Relaxed structures from a DFT study of SiHMe3 adsorbed on Ir(111), with a quarter layer of O in fcc hollows (2×2)

They can include metastable forms and reference structures, such as a clean host or a free molecule. Learned potentials proposed many of the starting structures, and made any amorphous part.

A slab (C3H10Ir64O4Si), relaxed in r2SCAN+rVV10 with the first 32 atoms held:
82
Lattice="10.8437 0 0 -5.4218 9.3909 0 0 0 29" pbc="T T F"
Ir 0 1.565 5
Ir 2.711 1.565 5
Ir 5.422 1.565 5
Ir 8.133 1.565 5
Ir -1.355 3.913 5
Ir 1.355 3.913 5
Ir 4.066 3.913 5
Ir 6.777 3.913 5
Ir -2.711 6.261 5
Ir 0 6.261 5
Ir 2.711 6.261 5
Ir 5.422 6.261 5
Ir -4.066 8.608 5
Ir -1.355 8.608 5
Ir 1.355 8.608 5
Ir 4.066 8.608 5
Ir 1.355 0.783 7.213
Ir 4.066 0.783 7.213
Ir 6.777 0.783 7.213
Ir 9.488 0.783 7.213
Ir 0 3.13 7.213
Ir 2.711 3.13 7.213
Ir 5.422 3.13 7.213
Ir 8.133 3.13 7.213
Ir -1.355 5.478 7.213
Ir 1.355 5.478 7.213
Ir 4.066 5.478 7.213
Ir 6.777 5.478 7.213
Ir -2.711 7.826 7.213
Ir 0 7.826 7.213
Ir 2.711 7.826 7.213
Ir 5.422 7.826 7.213
Ir 1.356 2.347 9.4
Ir 4.071 2.348 9.383
Ir 6.785 2.346 9.399
Ir -1.352 2.351 9.396
Ir -2.698 4.688 9.395
Ir -0.002 4.69 9.396
Ir 2.717 4.69 9.378
Ir 5.425 4.69 9.383
Ir -4.06 7.043 9.383
Ir -1.351 7.038 9.399
Ir 1.359 7.046 9.381
Ir 4.071 7.04 9.402
Ir -5.414 9.388 9.378
Ir -2.709 9.387 9.383
Ir 0.008 9.386 9.38
Ir 2.71 9.387 9.382
Ir 0.068 1.579 11.622
Ir 2.663 1.593 11.635
Ir 5.474 1.593 11.632
Ir 8.071 1.586 11.622
Ir 1.377 3.848 11.622
Ir 6.767 3.845 11.623
Ir -1.352 3.911 11.636
Ir 4.07 3.912 11.559
Ir -2.658 6.304 11.622
Ir -0.049 6.303 11.621
Ir 2.766 6.291 11.635
Ir 5.363 6.295 11.635
Ir -1.353 8.55 11.632
Ir 4.068 8.545 11.635
Ir -4.064 8.606 11.559
Ir 1.358 8.607 11.561
O 9.489 0.786 12.848
O 1.353 5.475 12.848
O 6.775 5.479 12.842
O 4.07 0.78 12.851
H -1.04 3.699 13.263
H 6.945 3.588 14.697
H -2.367 6.291 14.67
H -0.594 6.3 14.745
H 7.847 2.064 14.785
Si -1.459 3.99 14.772
H 0.089 2.102 15.124
C 7.809 3.094 15.144
H 0.959 3.645 15.097
C -1.496 5.808 15.115
C 0.053 3.145 15.446
H 7.668 3.073 16.23
H -1.541 5.95 16.201
H 0.043 3.171 16.54

A slab (C3H10Ir64O4Si), relaxed in r2SCAN+rVV10 with the first 32 atoms held:
82
Lattice="10.8437 0 0 -5.4218 9.3909 0 0 0 29" pbc="T T F"
Ir 0 1.565 5
Ir 2.711 1.565 5
Ir 5.422 1.565 5
Ir 8.133 1.565 5
Ir -1.355 3.913 5
Ir 1.355 3.913 5
Ir 4.066 3.913 5
Ir 6.777 3.913 5
Ir -2.711 6.261 5
Ir 0 6.261 5
Ir 2.711 6.261 5
Ir 5.422 6.261 5
Ir -4.066 8.608 5
Ir -1.355 8.608 5
Ir 1.355 8.608 5
Ir 4.066 8.608 5
Ir 1.355 0.783 7.213
Ir 4.066 0.783 7.213
Ir 6.777 0.783 7.213
Ir 9.488 0.783 7.213
Ir 0 3.13 7.213
Ir 2.711 3.13 7.213
Ir 5.422 3.13 7.213
Ir 8.133 3.13 7.213
Ir -1.355 5.478 7.213
Ir 1.355 5.478 7.213
Ir 4.066 5.478 7.213
Ir 6.777 5.478 7.213
Ir -2.711 7.826 7.213
Ir 0 7.826 7.213
Ir 2.711 7.826 7.213
Ir 5.422 7.826 7.213
Ir 1.36 2.345 9.404
Ir 4.072 2.349 9.383
Ir 6.782 2.343 9.4
Ir -1.352 2.35 9.381
Ir -2.703 4.691 9.38
Ir 0 4.691 9.381
Ir 2.719 4.692 9.378
Ir 5.423 4.692 9.383
Ir -4.063 7.044 9.383
Ir -1.349 7.042 9.399
Ir 1.359 7.047 9.395
Ir 4.068 7.043 9.4
Ir -5.415 9.386 9.378
Ir -2.709 9.386 9.383
Ir 0.009 9.386 9.39
Ir 2.709 9.386 9.396
Ir 0.056 1.595 11.635
Ir 2.656 1.597 11.636
Ir 5.474 1.612 11.624
Ir 8.082 1.609 11.623
Ir -1.352 3.912 11.561
Ir 1.358 3.85 11.636
Ir 4.068 3.912 11.56
Ir 6.779 3.855 11.632
Ir -2.66 6.289 11.633
Ir -0.064 6.283 11.624
Ir 2.775 6.279 11.623
Ir 5.37 6.291 11.636
Ir -1.37 8.54 11.625
Ir 4.082 8.545 11.623
Ir -4.064 8.608 11.56
Ir 1.358 8.608 11.611
O 4.072 0.779 12.846
O 9.484 0.782 12.849
O 1.355 5.484 12.849
O 6.778 5.478 12.85
H 1.357 8.564 13.294
H 7.639 1.546 14.846
H 5.866 1.52 14.858
H -0.154 6.69 14.928
H 2.94 6.735 14.917
H -1.062 8.212 14.901
H 3.801 8.283 14.886
Si 1.364 8.627 14.866
C 6.762 1.044 15.261
C -0.183 7.712 15.312
C 2.94 7.757 15.301
H 6.767 1.183 16.347
H -0.288 7.669 16.4
H 3.053 7.716 16.389

A slab (C3H10Ir64O4Si), relaxed in r2SCAN+rVV10 with the first 32 atoms held:
82
Lattice="10.8437 0 0 -5.4218 9.3909 0 0 0 29" pbc="T T F"
Ir 0 1.565 5
Ir 2.711 1.565 5
Ir 5.422 1.565 5
Ir 8.133 1.565 5
Ir -1.355 3.913 5
Ir 1.355 3.913 5
Ir 4.066 3.913 5
Ir 6.777 3.913 5
Ir -2.711 6.261 5
Ir 0 6.261 5
Ir 2.711 6.261 5
Ir 5.422 6.261 5
Ir -4.066 8.608 5
Ir -1.355 8.608 5
Ir 1.355 8.608 5
Ir 4.066 8.608 5
Ir 1.355 0.783 7.213
Ir 4.066 0.783 7.213
Ir 6.777 0.783 7.213
Ir 9.488 0.783 7.213
Ir 0 3.13 7.213
Ir 2.711 3.13 7.213
Ir 5.422 3.13 7.213
Ir 8.133 3.13 7.213
Ir -1.355 5.478 7.213
Ir 1.355 5.478 7.213
Ir 4.066 5.478 7.213
Ir 6.777 5.478 7.213
Ir -2.711 7.826 7.213
Ir 0 7.826 7.213
Ir 2.711 7.826 7.213
Ir 5.422 7.826 7.213
Ir 0.007 -0.001 9.379
Ir 1.356 2.348 9.4
Ir 4.07 2.349 9.382
Ir 6.784 2.348 9.399
Ir -1.352 2.358 9.403
Ir -2.703 4.691 9.389
Ir -0.003 4.691 9.396
Ir 2.717 4.69 9.379
Ir 5.424 4.69 9.383
Ir -4.06 7.045 9.382
Ir -1.351 7.038 9.399
Ir 1.358 7.046 9.381
Ir 4.071 7.041 9.402
Ir -2.71 9.389 9.382
Ir 0.008 9.387 9.38
Ir 2.711 9.388 9.381
Ir 0.059 1.587 11.62
Ir 2.659 1.597 11.634
Ir 5.473 1.594 11.632
Ir 8.072 1.589 11.621
Ir 6.763 3.846 11.623
Ir -1.353 3.913 11.645
Ir 1.37 3.853 11.621
Ir 4.068 3.912 11.559
Ir -2.661 6.316 11.624
Ir -0.049 6.312 11.622
Ir 2.767 6.29 11.634
Ir 5.366 6.292 11.635
Ir 4.068 8.54 11.633
Ir -4.065 8.609 11.559
Ir -1.354 8.556 11.631
Ir 1.358 8.608 11.561
O 9.487 0.775 12.845
O 1.352 5.481 12.849
O 6.782 5.477 12.844
O 4.067 0.785 12.852
H -1.417 4.346 13.25
H 0.247 1.857 14.637
H 7.978 1.82 14.684
H 1.108 3.406 14.713
Si -1.333 3.764 14.739
H 7.079 3.347 14.774
C 7.967 2.818 15.124
C 0.241 2.854 15.079
H -2.235 6.026 15.138
H -0.464 6.044 15.099
C -1.337 5.486 15.444
H 0.339 2.749 16.166
H 7.893 2.712 16.212
H -1.312 5.444 16.538

A slab (C3H10Ir64O4Si), relaxed in r2SCAN+rVV10 with the first 32 atoms held:
82
Lattice="10.8437 0 0 -5.4218 9.3909 0 0 0 29" pbc="T T F"
Ir 0 1.565 5
Ir 2.711 1.565 5
Ir 5.422 1.565 5
Ir 8.133 1.565 5
Ir -1.355 3.913 5
Ir 1.355 3.913 5
Ir 4.066 3.913 5
Ir 6.777 3.913 5
Ir -2.711 6.261 5
Ir 0 6.261 5
Ir 2.711 6.261 5
Ir 5.422 6.261 5
Ir -4.066 8.608 5
Ir -1.355 8.608 5
Ir 1.355 8.608 5
Ir 4.066 8.608 5
Ir 1.355 0.783 7.213
Ir 4.066 0.783 7.213
Ir 6.777 0.783 7.213
Ir 9.488 0.783 7.213
Ir 0 3.13 7.213
Ir 2.711 3.13 7.213
Ir 5.422 3.13 7.213
Ir 8.133 3.13 7.213
Ir -1.355 5.478 7.213
Ir 1.355 5.478 7.213
Ir 4.066 5.478 7.213
Ir 6.777 5.478 7.213
Ir -2.711 7.826 7.213
Ir 0 7.826 7.213
Ir 2.711 7.826 7.213
Ir 5.422 7.826 7.213
Ir -1.352 2.349 9.382
Ir 1.361 2.347 9.396
Ir 6.779 2.347 9.397
Ir 4.07 2.35 9.394
Ir -2.703 4.69 9.377
Ir 0.001 4.691 9.381
Ir 2.721 4.689 9.392
Ir 5.42 4.69 9.398
Ir -4.062 7.046 9.38
Ir -1.351 7.041 9.399
Ir 1.36 7.045 9.381
Ir 4.07 7.04 9.396
Ir -5.414 9.387 9.38
Ir -2.712 9.386 9.38
Ir 0.009 9.386 9.377
Ir 2.712 9.387 9.382
Ir 0.052 1.596 11.633
Ir 2.639 1.591 11.621
Ir 5.492 1.587 11.62
Ir 8.079 1.597 11.636
Ir 1.343 3.841 11.627
Ir 6.791 3.844 11.626
Ir -1.354 3.913 11.559
Ir 4.068 3.915 11.615
Ir -2.653 6.293 11.633
Ir -0.06 6.295 11.634
Ir 2.767 6.307 11.624
Ir 5.366 6.306 11.623
Ir -1.354 8.54 11.632
Ir 4.067 8.546 11.632
Ir -4.063 8.608 11.56
Ir 1.356 8.608 11.559
O 4.065 0.785 12.83
O 9.488 0.782 12.842
O 1.358 5.476 12.832
O 6.774 5.477 12.834
H 4.054 3.311 13.48
C 4.068 4.062 14.327
H 3.175 4.684 14.317
H 4.972 4.668 14.306
H 2.505 1.182 14.839
H 5.613 1.173 14.829
C 2.509 1.825 15.723
C 5.614 1.81 15.717
H 6.509 2.435 15.682
H 1.621 2.459 15.683
Si 4.067 2.846 15.784
H 2.423 1.184 16.604
H 5.692 1.162 16.593
H 4.073 3.699 17.007

A slab (C3H10Ir64O4Si), relaxed in r2SCAN+rVV10 with the first 32 atoms held:
82
Lattice="10.8437 0 0 -5.4218 9.3909 0 0 0 29" pbc="T T F"
Ir 0 1.565 5
Ir 2.711 1.565 5
Ir 5.422 1.565 5
Ir 8.133 1.565 5
Ir -1.355 3.913 5
Ir 1.355 3.913 5
Ir 4.066 3.913 5
Ir 6.777 3.913 5
Ir -2.711 6.261 5
Ir 0 6.261 5
Ir 2.711 6.261 5
Ir 5.422 6.261 5
Ir -4.066 8.608 5
Ir -1.355 8.608 5
Ir 1.355 8.608 5
Ir 4.066 8.608 5
Ir 1.355 0.783 7.213
Ir 4.066 0.783 7.213
Ir 6.777 0.783 7.213
Ir 9.488 0.783 7.213
Ir 0 3.13 7.213
Ir 2.711 3.13 7.213
Ir 5.422 3.13 7.213
Ir 8.133 3.13 7.213
Ir -1.355 5.478 7.213
Ir 1.355 5.478 7.213
Ir 4.066 5.478 7.213
Ir 6.777 5.478 7.213
Ir -2.711 7.826 7.213
Ir 0 7.826 7.213
Ir 2.711 7.826 7.213
Ir 5.422 7.826 7.213
Ir 4.077 2.344 9.389
Ir 6.783 2.342 9.405
Ir 9.489 2.344 9.387
Ir 1.361 2.356 9.426
Ir -2.707 4.692 9.38
Ir -0.002 4.694 9.382
Ir 2.718 4.695 9.377
Ir 5.425 4.692 9.386
Ir -4.062 7.044 9.383
Ir -1.338 7.037 9.427
Ir 4.057 7.038 9.427
Ir 1.358 7.054 9.39
Ir -5.419 9.385 9.38
Ir -2.704 9.384 9.387
Ir 0.008 9.389 9.391
Ir 2.709 9.388 9.396
Ir 0.044 1.581 11.637
Ir 2.664 1.586 11.643
Ir 5.471 1.604 11.637
Ir 8.083 1.603 11.637
Ir -1.345 3.917 11.56
Ir 1.354 3.857 11.578
Ir 4.055 3.92 11.557
Ir 6.778 3.86 11.636
Ir -2.674 6.286 11.634
Ir -0.047 6.281 11.575
Ir 2.761 6.285 11.578
Ir 5.385 6.289 11.642
Ir -4.067 8.608 11.562
Ir -1.368 8.559 11.635
Ir 1.358 8.597 11.625
Ir 4.082 8.567 11.634
O 4.066 0.786 12.862
O 9.487 0.79 12.868
O 6.779 5.476 12.868
O 1.354 5.471 13.033
H 1.349 8.626 13.212
Si 1.344 5.456 14.742
H 2.194 3.137 14.847
H 0.428 3.163 14.847
H -1.088 5.854 14.849
H 3.782 5.795 14.87
H 2.931 7.343 14.888
H -0.2 7.381 14.881
C 1.318 3.666 15.233
C -0.2 6.352 15.249
C 2.903 6.316 15.261
H 1.317 3.564 16.322
H -0.292 6.38 16.338
H 2.987 6.347 16.351

A slab (C3H10Ir64O4Si), relaxed in r2SCAN+rVV10 with the first 32 atoms held:
82
Lattice="10.8437 0 0 -5.4218 9.3909 0 0 0 29" pbc="T T F"
Ir 0 1.565 5
Ir 2.711 1.565 5
Ir 5.422 1.565 5
Ir 8.133 1.565 5
Ir -1.355 3.913 5
Ir 1.355 3.913 5
Ir 4.066 3.913 5
Ir 6.777 3.913 5
Ir -2.711 6.261 5
Ir 0 6.261 5
Ir 2.711 6.261 5
Ir 5.422 6.261 5
Ir -4.066 8.608 5
Ir -1.355 8.608 5
Ir 1.355 8.608 5
Ir 4.066 8.608 5
Ir 1.355 0.783 7.213
Ir 4.066 0.783 7.213
Ir 6.777 0.783 7.213
Ir 9.488 0.783 7.213
Ir 0 3.13 7.213
Ir 2.711 3.13 7.213
Ir 5.422 3.13 7.213
Ir 8.133 3.13 7.213
Ir -1.355 5.478 7.213
Ir 1.355 5.478 7.213
Ir 4.066 5.478 7.213
Ir 6.777 5.478 7.213
Ir -2.711 7.826 7.213
Ir 0 7.826 7.213
Ir 2.711 7.826 7.213
Ir 5.422 7.826 7.213
Ir -1.352 2.345 9.384
Ir 1.358 2.329 9.403
Ir 4.073 2.347 9.381
Ir 6.784 2.346 9.406
Ir -2.706 4.691 9.382
Ir 0.001 4.69 9.382
Ir 2.721 4.699 9.4
Ir 5.422 4.693 9.386
Ir -4.06 7.043 9.376
Ir -1.363 7.048 9.402
Ir 1.368 7.045 9.406
Ir 4.078 7.048 9.426
Ir -5.413 9.386 9.376
Ir -2.707 9.387 9.384
Ir 0.006 9.389 9.379
Ir 2.715 9.387 9.386
Ir 1.35 3.892 11.546
Ir -0.019 6.259 11.55
Ir 0.041 1.577 11.631
Ir 2.662 1.589 11.638
Ir 5.476 1.599 11.63
Ir 8.086 1.597 11.636
Ir -1.316 3.93 11.56
Ir 4.04 3.92 11.557
Ir 6.779 3.859 11.635
Ir -2.671 6.284 11.627
Ir 2.708 6.258 11.608
Ir 5.399 6.284 11.626
Ir -4.063 8.606 11.564
Ir -1.362 8.551 11.629
Ir 1.353 8.584 11.564
Ir 4.083 8.582 11.614
O 4.082 0.786 12.858
O 9.476 0.795 12.885
O 6.787 5.462 12.879
O 2.837 6.196 13.842
H 3.794 6.231 13.979
H 0.958 8.828 14.028
H -0.33 6.107 14.256
H 2.533 9.178 14.761
C 1.601 8.624 14.898
H 0.491 4.763 15.056
C 0.305 5.839 15.108
Si 1.884 6.805 15.124
H 1.078 9.043 15.764
H -0.27 6.045 16.015
C 2.911 6.467 16.637
H 3.869 6.992 16.596
H 3.112 5.4 16.753
H 2.393 6.809 17.536

A slab (C3H10Ir64O4Si), relaxed in rev-vdW-DF2 with the first 32 atoms held:
82
Lattice="10.9141 0 0 -5.4571 9.4519 0 0 0 29.1885" pbc="T T F"
Ir 0 1.575 5.033
Ir 2.729 1.575 5.033
Ir 5.457 1.575 5.033
Ir 8.186 1.575 5.033
Ir -1.364 3.938 5.033
Ir 1.364 3.938 5.033
Ir 4.092 3.938 5.033
Ir 6.821 3.938 5.033
Ir -2.729 6.302 5.033
Ir 0 6.302 5.033
Ir 2.729 6.302 5.033
Ir 5.457 6.302 5.033
Ir -4.092 8.664 5.033
Ir -1.364 8.664 5.033
Ir 1.364 8.664 5.033
Ir 4.092 8.664 5.033
Ir 1.364 0.788 7.26
Ir 4.092 0.788 7.26
Ir 6.821 0.788 7.26
Ir 9.55 0.788 7.26
Ir 0 3.15 7.26
Ir 2.729 3.15 7.26
Ir 5.457 3.15 7.26
Ir 8.186 3.15 7.26
Ir -1.364 5.514 7.26
Ir 1.364 5.514 7.26
Ir 4.092 5.514 7.26
Ir 6.821 5.514 7.26
Ir -2.729 7.877 7.26
Ir 0 7.877 7.26
Ir 2.729 7.877 7.26
Ir 5.457 7.877 7.26
Ir 4.096 2.363 9.445
Ir 2.733 4.722 9.44
Ir 5.459 4.722 9.444
Ir -4.088 7.09 9.444
Ir 1.367 7.091 9.443
Ir -5.451 9.45 9.44
Ir -2.727 9.45 9.445
Ir 0.006 9.449 9.442
Ir 2.728 9.449 9.443
Ir -1.362 2.368 9.458
Ir 1.365 2.363 9.467
Ir 6.826 2.362 9.467
Ir -2.72 4.721 9.451
Ir -0.003 4.721 9.457
Ir -1.361 7.085 9.467
Ir 4.097 7.087 9.472
Ir 4.094 3.938 11.634
Ir -4.092 8.664 11.634
Ir 1.367 8.663 11.636
Ir 0.057 1.591 11.695
Ir 2.68 1.603 11.709
Ir 5.504 1.602 11.705
Ir 8.127 1.594 11.697
Ir -1.362 3.937 11.687
Ir 1.379 3.881 11.695
Ir 6.806 3.877 11.696
Ir -2.683 6.346 11.697
Ir -0.045 6.343 11.696
Ir 2.779 6.329 11.708
Ir 5.407 6.33 11.709
Ir -1.363 8.611 11.705
Ir 4.094 8.607 11.708
O 4.094 0.787 12.943
O 9.549 0.793 12.943
O 1.36 5.512 12.943
O 6.828 5.51 12.941
H -1.385 3.938 13.4
H 0.134 1.963 15.019
H 7.94 2.071 15.044
H 1.081 3.477 15.005
Si -1.353 3.944 14.992
H -0.376 6.221 15.018
H -2.162 6.287 15.023
H 7.103 3.649 15.05
C 0.187 2.987 15.416
C 7.967 3.095 15.444
C -1.286 5.755 15.423
H 0.294 2.93 16.512
H 7.875 3.042 16.542
H -1.279 5.873 16.519

A slab (C3H10Ir64O4Si), relaxed in vdW-DF2 with the first 32 atoms held:
82
Lattice="11.2731 0 0 -5.6365 9.7628 0 0 0 30.1484" pbc="T T F"
Ir 0 1.627 5.198
Ir 2.818 1.627 5.198
Ir 5.637 1.627 5.198
Ir 8.455 1.627 5.198
Ir -1.409 4.068 5.198
Ir 1.409 4.068 5.198
Ir 4.227 4.068 5.198
Ir 7.045 4.068 5.198
Ir -2.818 6.509 5.198
Ir 0 6.509 5.198
Ir 2.818 6.509 5.198
Ir 5.637 6.509 5.198
Ir -4.227 8.949 5.198
Ir -1.409 8.949 5.198
Ir 1.409 8.949 5.198
Ir 4.227 8.949 5.198
Ir 1.409 0.814 7.499
Ir 4.227 0.814 7.499
Ir 7.045 0.814 7.499
Ir 9.864 0.814 7.499
Ir 0 3.254 7.499
Ir 2.818 3.254 7.499
Ir 5.637 3.254 7.499
Ir 8.455 3.254 7.499
Ir -1.409 5.695 7.499
Ir 1.409 5.695 7.499
Ir 4.227 5.695 7.499
Ir 7.045 5.695 7.499
Ir -2.818 8.136 7.499
Ir 0 8.136 7.499
Ir 2.818 8.136 7.499
Ir 5.637 8.136 7.499
Ir 4.229 2.441 9.744
Ir 2.825 4.876 9.739
Ir 5.638 4.878 9.745
Ir -4.224 7.322 9.745
Ir 1.411 7.323 9.743
Ir -5.629 9.76 9.739
Ir -2.817 9.761 9.744
Ir 0.008 9.758 9.74
Ir 2.818 9.761 9.743
Ir -1.408 2.446 9.763
Ir 1.407 2.442 9.767
Ir 7.048 2.442 9.766
Ir -2.808 4.875 9.754
Ir -0.004 4.878 9.763
Ir -1.409 7.32 9.766
Ir 4.229 7.322 9.774
Ir 4.23 4.068 12.004
Ir -4.226 8.947 12.004
Ir 1.414 8.946 12.005
Ir 0.105 1.667 12.1
Ir 2.732 1.677 12.114
Ir 5.716 1.671 12.111
Ir 8.344 1.67 12.097
Ir 1.428 3.958 12.097
Ir 7.027 3.954 12.101
Ir -1.406 4.066 12.07
Ir -2.73 6.582 12.098
Ir -0.094 6.583 12.1
Ir 2.911 6.561 12.117
Ir 5.537 6.566 12.117
Ir 4.228 8.843 12.117
Ir -1.408 8.859 12.111
O 7.052 5.691 13.249
O 4.226 0.815 13.277
O 9.861 0.823 13.253
O 1.4 5.693 13.253
H -1.413 4.072 13.864
Si -1.407 4.067 15.439
H 8.517 1.978 15.517
H 0.367 2.32 15.521
H 7.466 3.405 15.533
H 1.077 3.944 15.512
H -2.541 6.281 15.525
H -0.779 6.476 15.535
C 8.402 2.989 15.913
C 0.26 3.336 15.906
C -1.607 5.874 15.917
H 8.328 2.924 17.004
H 0.355 3.3 16.997
H -1.622 5.968 17.008

A slab (C3H10Ir64O4Si), relaxed in rev-vdW-DF2 with the first 32 atoms held:
82
Lattice="10.9141 0 0 -5.4571 9.4519 0 0 0 29.1885" pbc="T T F"
Ir 0 1.575 5.033
Ir 2.729 1.575 5.033
Ir 5.457 1.575 5.033
Ir 8.186 1.575 5.033
Ir -1.364 3.938 5.033
Ir 1.364 3.938 5.033
Ir 4.092 3.938 5.033
Ir 6.821 3.938 5.033
Ir -2.729 6.302 5.033
Ir 0 6.302 5.033
Ir 2.729 6.302 5.033
Ir 5.457 6.302 5.033
Ir -4.092 8.664 5.033
Ir -1.364 8.664 5.033
Ir 1.364 8.664 5.033
Ir 4.092 8.664 5.033
Ir 1.364 0.788 7.26
Ir 4.092 0.788 7.26
Ir 6.821 0.788 7.26
Ir 9.55 0.788 7.26
Ir 0 3.15 7.26
Ir 2.729 3.15 7.26
Ir 5.457 3.15 7.26
Ir 8.186 3.15 7.26
Ir -1.364 5.514 7.26
Ir 1.364 5.514 7.26
Ir 4.092 5.514 7.26
Ir 6.821 5.514 7.26
Ir -2.729 7.877 7.26
Ir 0 7.877 7.26
Ir 2.729 7.877 7.26
Ir 5.457 7.877 7.26
Ir -1.362 2.361 9.447
Ir 4.098 2.362 9.443
Ir -2.724 4.722 9.444
Ir 0.001 4.721 9.443
Ir 5.457 4.724 9.447
Ir -4.087 7.089 9.439
Ir -5.45 9.448 9.439
Ir -2.725 9.449 9.446
Ir 0.006 9.45 9.441
Ir 2.732 9.449 9.446
Ir 1.366 2.345 9.468
Ir 6.827 2.361 9.472
Ir 2.737 4.731 9.46
Ir -1.373 7.095 9.467
Ir 1.377 7.089 9.465
Ir 4.104 7.094 9.49
Ir 1.358 3.92 11.623
Ir 4.065 3.946 11.631
Ir -1.325 3.957 11.635
Ir -0.017 6.3 11.626
Ir 1.361 8.639 11.636
Ir -4.09 8.662 11.639
Ir 0.039 1.587 11.704
Ir 2.684 1.597 11.711
Ir 5.506 1.606 11.703
Ir 8.142 1.604 11.709
Ir 6.822 3.888 11.707
Ir -2.692 6.325 11.7
Ir 2.723 6.3 11.683
Ir 5.438 6.321 11.698
Ir -1.37 8.612 11.702
Ir 4.107 8.641 11.686
O 4.109 0.791 12.951
O 9.538 0.8 12.974
O 6.832 5.497 12.969
O 2.893 6.231 13.941
H 3.865 6.272 14.044
H 1.068 8.875 14.185
H -0.234 6.098 14.403
H 2.626 9.225 14.978
C 1.686 8.661 15.079
H 0.582 4.774 15.269
C 0.392 5.857 15.28
Si 1.977 6.831 15.274
H 1.133 9.06 15.945
H -0.199 6.098 16.179
H 4.024 6.993 16.686
H 3.262 5.389 16.849
C 3.06 6.466 16.754
H 2.568 6.8 17.681

A slab (C3H10Ir64O4Si), relaxed in vdW-DF2 with the first 32 atoms held:
82
Lattice="11.2731 0 0 -5.6365 9.7628 0 0 0 30.1484" pbc="T T F"
Ir 0 1.627 5.198
Ir 2.818 1.627 5.198
Ir 5.637 1.627 5.198
Ir 8.455 1.627 5.198
Ir -1.409 4.068 5.198
Ir 1.409 4.068 5.198
Ir 4.227 4.068 5.198
Ir 7.045 4.068 5.198
Ir -2.818 6.509 5.198
Ir 0 6.509 5.198
Ir 2.818 6.509 5.198
Ir 5.637 6.509 5.198
Ir -4.227 8.949 5.198
Ir -1.409 8.949 5.198
Ir 1.409 8.949 5.198
Ir 4.227 8.949 5.198
Ir 1.409 0.814 7.499
Ir 4.227 0.814 7.499
Ir 7.045 0.814 7.499
Ir 9.864 0.814 7.499
Ir 0 3.254 7.499
Ir 2.818 3.254 7.499
Ir 5.637 3.254 7.499
Ir 8.455 3.254 7.499
Ir -1.409 5.695 7.499
Ir 1.409 5.695 7.499
Ir 4.227 5.695 7.499
Ir 7.045 5.695 7.499
Ir -2.818 8.136 7.499
Ir 0 8.136 7.499
Ir 2.818 8.136 7.499
Ir 5.637 8.136 7.499
Ir 5.641 0 9.742
Ir 8.458 0 9.748
Ir 4.234 2.437 9.747
Ir 9.864 2.437 9.749
Ir -2.815 4.877 9.744
Ir -0.002 4.878 9.741
Ir -4.225 7.322 9.745
Ir -5.629 9.758 9.744
Ir 2.822 -0.001 9.753
Ir 1.407 2.418 9.771
Ir 7.049 2.441 9.778
Ir 2.83 4.882 9.753
Ir 5.639 4.88 9.75
Ir -1.427 7.333 9.765
Ir 1.419 7.325 9.759
Ir 4.237 7.33 9.791
Ir -1.361 4.093 12.009
Ir 1.402 4.053 12.001
Ir 4.19 4.083 12.002
Ir -0.018 6.509 12.001
Ir -4.218 8.948 12.014
Ir 1.406 8.913 12.004
Ir 0.078 1.672 12.117
Ir 2.711 1.692 12.121
Ir 5.733 1.686 12.114
Ir 8.368 1.684 12.119
Ir 7.048 3.972 12.118
Ir 2.812 6.511 12.055
Ir -2.727 6.553 12.112
Ir 5.554 6.567 12.108
Ir -1.406 8.831 12.112
Ir 4.242 8.87 12.098
O 4.239 0.819 13.247
O 9.842 0.825 13.296
O 7.046 5.682 13.28
O 2.945 6.406 14.551
H 3.911 6.39 14.649
H 1.239 9.144 14.872
H -0.17 6.397 14.977
H 2.822 9.392 15.615
C 1.86 8.886 15.737
H 0.535 5.051 15.879
C 0.407 6.137 15.87
Si 2.061 7.022 15.901
H 1.369 9.299 16.624
H -0.193 6.417 16.742
C 3.079 6.582 17.426
H 4.065 7.055 17.4
H 3.222 5.502 17.511
H 2.576 6.926 18.334
